Relaxed structures: P-3m1 HfS2(0001) on F-43m BeSe(111)A

4 cells of HfS2(0001) on 4 of BeSe(111)A, with [2-1-10] along [10-1]; the film is strained by +0.4% and +0.4% in the plane and +0.0% along its normal. The learned potential PET-MAD placed the film on the substrate, for up to three pairs of terminations. DFT then relaxed up to 6 Å on each side of the interface, with the rest of the substrate held and the rest of the film rigid, and the same atoms of each slab alone.

The interface (32 Be, 16 Hf, 32 S and 32 Se atoms), relaxed in r2SCAN+rVV10:
112
Lattice="7.291 0 0 3.6455 6.3142 0 0 0 57.6" pbc="T T F"
Se 5.47 1.048 6.724
Be 1.828 3.153 6.66
Se 1.826 1.055 6.757
Se 3.643 4.204 6.759
Se 7.3 4.202 6.758
Be 3.772 2.031 7.627
Be 7.171 2.031 7.624
Be 9.115 5.399 7.627
Be 5.475 5.258 7.697
Se 3.65 2.103 9.858
Se 7.291 2.102 9.853
Se 5.471 5.261 9.874
Se 9.116 5.264 9.857
Be 3.667 0.012 10.599
Be 7.273 0.012 10.599
Be 5.471 3.134 10.598
Be 1.823 3.156 10.592
Se 0 0 12.822
Se 3.646 0 12.822
Se 1.823 3.157 12.822
Se 5.468 3.157 12.822
Be 1.823 1.052 13.567
Be 5.468 1.052 13.567
Be 3.646 4.209 13.567
Be 7.291 4.209 13.567
Se 1.823 1.052 15.799
Se 5.468 1.052 15.799
Se 3.646 4.209 15.799
Se 7.291 4.209 15.799
Be 3.646 2.105 16.543
Be 7.291 2.105 16.543
Be 5.468 5.262 16.543
Be 9.114 5.262 16.543
Se 3.646 2.105 18.776
Se 7.291 2.105 18.776
Se 5.468 5.262 18.776
Se 9.114 5.262 18.776
Be 0 0 19.52
Be 3.646 0 19.52
Be 1.823 3.157 19.52
Be 5.468 3.157 19.52
Se 0 0 21.752
Se 3.646 0 21.752
Se 1.823 3.157 21.752
Se 5.468 3.157 21.752
Be 1.823 1.052 22.496
Be 5.468 1.052 22.496
Be 3.646 4.209 22.496
Be 7.291 4.209 22.496
Se 1.817 1.05 24.722
Se 5.471 1.05 24.723
Se 3.644 4.214 24.723
Se 7.29 4.21 24.714
Be 3.644 2.105 25.424
Be 7.289 2.111 25.487
Be 5.472 5.258 25.488
Be 9.106 5.258 25.489
Se 7.29 2.049 27.698
Se 3.643 2.105 27.685
Se 5.417 5.292 27.699
Se 9.162 5.292 27.701
Be 5.522 3.19 28.201
Be 9.051 3.193 28.2
Be 7.289 6.244 28.199
S 3.643 -0.001 30.527
S 5.465 3.156 30.528
S 9.111 3.157 30.526
S 10.933 6.313 30.576
Hf 1.797 1.038 32
Hf 5.488 1.039 32.003
Hf 3.643 4.235 32.003
Hf 7.289 4.209 32.005
S 3.639 2.102 33.394
S 7.285 2.117 33.427
S 5.475 5.252 33.427
S 9.096 5.253 33.425
S 5.462 3.152 36.414
S 9.107 3.152 36.414
S 7.285 6.309 36.414
S 10.93 6.309 36.414
Hf 1.817 1.047 37.843
Hf 5.462 1.047 37.843
Hf 3.639 4.204 37.843
Hf 7.285 4.204 37.843
S 3.639 2.1 39.272
S 7.285 2.1 39.272
S 5.462 5.257 39.272
S 9.107 5.257 39.272
S 5.462 3.152 42.296
S 9.107 3.152 42.296
S 7.285 6.309 42.296
S 10.93 6.309 42.296
Hf 1.817 1.047 43.725
Hf 5.462 1.047 43.725
Hf 3.639 4.204 43.725
Hf 7.285 4.204 43.725
S 3.639 2.1 45.155
S 7.285 2.1 45.155
S 5.462 5.257 45.155
S 9.107 5.257 45.155
S 5.459 3.145 48.165
S 9.104 3.145 48.165
S 7.281 6.302 48.165
S 10.927 6.302 48.165
Hf 1.811 1.034 49.593
Hf 5.457 1.034 49.593
Hf 3.634 4.191 49.593
Hf 7.279 4.191 49.593
S 3.638 2.092 51.021
S 7.284 2.092 51.021
S 5.461 5.249 51.021
S 9.106 5.249 51.021

The strained slab of P-3m1 HfS2(0001) alone (16 Hf and 32 S atoms), relaxed in r2SCAN+rVV10:
48
Lattice="7.291 0 0 3.6455 6.3142 0 0 0 33.6" pbc="T T F"
S 1.824 3.147 6.568
S 5.47 3.147 6.568
S 3.647 6.304 6.568
S 7.292 6.304 6.568
Hf 1.825 1.042 7.996
Hf 5.47 1.042 7.996
Hf 3.648 4.199 7.996
Hf 7.293 4.199 7.996
S 3.646 2.094 9.422
S 7.292 2.094 9.422
S 5.469 5.251 9.422
S 9.115 5.251 9.422
S 1.827 3.146 12.424
S 5.472 3.146 12.424
S 3.649 6.303 12.424
S 7.295 6.303 12.424
Hf 1.827 1.041 13.853
Hf 5.472 1.041 13.853
Hf 3.649 4.198 13.853
Hf 7.295 4.198 13.853
S 3.649 2.093 15.282
S 7.295 2.093 15.282
S 5.472 5.25 15.282
S 9.118 5.25 15.282
S 1.827 3.146 18.307
S 5.472 3.146 18.307
S 3.649 6.303 18.307
S 7.295 6.303 18.307
Hf 1.827 1.041 19.736
Hf 5.472 1.041 19.736
Hf 3.649 4.198 19.736
Hf 7.295 4.198 19.736
S 3.649 2.093 21.165
S 7.295 2.093 21.165
S 5.472 5.25 21.165
S 9.118 5.25 21.165
S 1.823 3.139 24.176
S 5.469 3.139 24.176
S 3.646 6.295 24.176
S 7.291 6.295 24.176
Hf 1.821 1.028 25.603
Hf 5.467 1.028 25.603
Hf 3.644 4.185 25.603
Hf 7.289 4.185 25.603
S 3.648 2.086 27.032
S 7.294 2.086 27.032
S 5.471 5.243 27.032
S 9.116 5.243 27.032

The interface (32 Be, 16 Hf, 32 S and 32 Se atoms), relaxed in r2SCAN+rVV10:
112
Lattice="7.291 0 0 3.6455 6.3142 0 0 0 60.48" pbc="T T F"
Se 1.846 1.063 6.922
Se 5.451 1.058 6.916
Se 3.643 4.186 6.916
Be 7.292 1.642 7.844
Be 3.651 2.104 7.784
Be 5.066 5.489 7.843
Be 9.51 5.487 7.842
Se 3.647 2.105 10.018
Se 7.293 2.123 9.993
Se 5.487 5.253 9.994
Se 9.098 5.252 9.99
Be 0 0 10.746
Be 3.647 0.022 10.741
Be 1.843 3.148 10.741
Be 5.451 3.147 10.741
Se 0 0 12.968
Se 3.646 0 12.968
Se 1.823 3.157 12.968
Se 5.468 3.157 12.968
Be 1.823 1.052 13.712
Be 5.468 1.052 13.712
Be 3.646 4.209 13.712
Be 7.291 4.209 13.712
Se 1.823 1.052 15.945
Se 5.468 1.052 15.945
Se 3.646 4.209 15.945
Se 7.291 4.209 15.945
Be 3.646 2.105 16.689
Be 7.291 2.105 16.689
Be 5.468 5.262 16.689
Be 9.114 5.262 16.689
Se 3.646 2.105 18.921
Se 7.291 2.105 18.921
Se 5.468 5.262 18.921
Se 9.114 5.262 18.921
Be 0 0 19.665
Be 3.646 0 19.665
Be 1.823 3.157 19.665
Be 5.468 3.157 19.665
Se 0 0 21.898
Se 3.646 0 21.898
Se 1.823 3.157 21.898
Se 5.468 3.157 21.898
Be 1.823 1.052 22.642
Be 5.468 1.052 22.642
Be 3.646 4.209 22.642
Be 7.291 4.209 22.642
Se 5.463 1.053 24.843
Se 1.841 1.008 24.862
Se 3.65 4.216 24.9
Se 7.26 4.253 24.863
Be 7.316 2.122 25.443
Be 3.64 2.103 25.589
Be 9.106 5.265 25.591
Be 5.433 5.245 25.803
Se 7.353 2.149 27.585
Se 3.669 2.088 27.844
Se 9.105 5.303 27.849
Be 1.842 3.176 28.021
Se 5.362 5.208 28.197
Be 7.214 6.278 28.326
Be 7.054 0.341 28.819
Be 5.634 2.812 28.809
Se 6 1.385 30.38
S 0.029 0.043 33.221
S 3.658 0.048 33.2
S 5.485 3.222 33.221
S 9.129 3.202 33.184
Hf 3.665 2.157 34.628
Hf 7.309 2.156 34.638
Hf 9.134 5.311 34.627
Hf 5.486 5.314 34.659
S 1.843 1.114 36.072
S 5.483 1.1 36.057
S 3.653 4.254 36.071
S 7.319 4.258 36.071
S 3.657 0.054 39.074
S 7.302 0.054 39.074
S 5.479 3.211 39.074
S 9.125 3.211 39.074
Hf 3.656 2.159 40.503
Hf 7.302 2.159 40.503
Hf 5.479 5.316 40.503
Hf 9.125 5.316 40.503
S 1.834 1.106 41.932
S 5.479 1.106 41.932
S 3.657 4.263 41.932
S 7.302 4.263 41.932
S 3.657 0.054 44.956
S 7.302 0.054 44.956
S 5.479 3.211 44.956
S 9.125 3.211 44.956
Hf 3.656 2.159 46.385
Hf 7.302 2.159 46.385
Hf 5.479 5.316 46.385
Hf 9.125 5.316 46.385
S 1.834 1.106 47.814
S 5.479 1.106 47.814
S 3.657 4.263 47.814
S 7.302 4.263 47.814
S 3.653 0.061 50.825
S 7.299 0.061 50.825
S 5.476 3.218 50.825
S 9.121 3.218 50.825
Hf 3.651 2.172 52.253
Hf 7.297 2.172 52.253
Hf 5.474 5.329 52.253
Hf 9.119 5.329 52.253
S 1.832 1.114 53.681
S 5.478 1.114 53.681
S 3.655 4.271 53.681
S 7.301 4.271 53.681
